Relaxed point defects in Sr3BSbN2 (Pm-3m)

Each is one defect in a periodic cell, named by the atoms that it adds and removes. Nearby atoms may have rearranged, and its site needn't be the most stable one. Unless it was free, the lattice is the bulk crystal's, which may come from another functional.

One N vacancy (B9N17Sb9Sr27, net moment 0.8 μB), relaxed in r2SCAN+rVV10:
62
Lattice="-7.7978 0 7.7978 7.7978 -7.7978 0 -7.7978 15.5956 15.5956" pbc="T T T"
Sr 7.788 -7.789 0.009
Sr 5.849 -5.873 1.925
Sr 1.88 -2.019 2.02
N 0.03 0.001 2.529
B 0 0.001 3.89
N -0.028 0.001 5.246
Sr 1.88 -5.778 5.779
Sr -1.928 -1.909 5.889
Sr 1.903 -1.901 5.897
Sr -1.954 1.931 5.869
N 0.03 -5.269 7.798
B 0 -3.908 7.799
N -0.028 -2.552 7.799
B -3.922 -0.004 7.794
N -2.604 -0.003 7.794
Sr -0.015 -0.007 7.791
N 2.523 0.003 7.801
B 3.881 0.002 7.8
N -0.039 2.537 7.795
Sb -3.942 3.889 7.847
B -0.034 3.896 7.795
Sr -1.954 -1.929 9.728
Sr -1.935 1.903 9.701
Sr 1.876 1.899 9.697
Sr -5.924 5.918 9.708
Sr -1.921 5.897 9.693
Sr -5.952 1.997 9.795
N -0.039 -0.003 10.335
Sb -3.942 0.049 11.687
B -0.034 -0.003 11.693
Sb -7.8 3.914 11.712
Sb -0.03 3.887 11.685
Sb -3.906 7.796 11.7
N -7.823 7.796 13.051
Sr -5.924 1.911 13.716
Sr -1.921 1.895 13.695
Sr -9.752 5.884 13.682
Sr -5.92 5.894 13.692
Sr -1.913 5.897 13.695
Sr -5.913 9.675 13.687
Sb -3.929 11.702 15.548
Sb -3.906 3.902 15.594
N -7.823 5.253 15.594
N -10.358 7.798 15.595
Sr -7.813 7.798 15.595
N -5.243 7.796 15.593
B -3.886 7.797 15.595
N -2.523 7.801 15.599
N -7.798 10.355 15.597
B -7.777 11.711 15.598
N -7.753 13.073 15.598
Sr -5.913 5.889 17.472
Sr -9.712 9.695 17.493
Sr -5.885 9.698 17.496
Sr -9.72 13.7 17.497
N -7.798 7.8 18.153
B -7.777 7.8 19.509
Sb -7.887 11.696 19.494
Sb -11.726 15.548 19.5
N -7.753 7.8 20.871
Sr -13.738 13.605 21.403
Sr -9.72 9.699 21.498
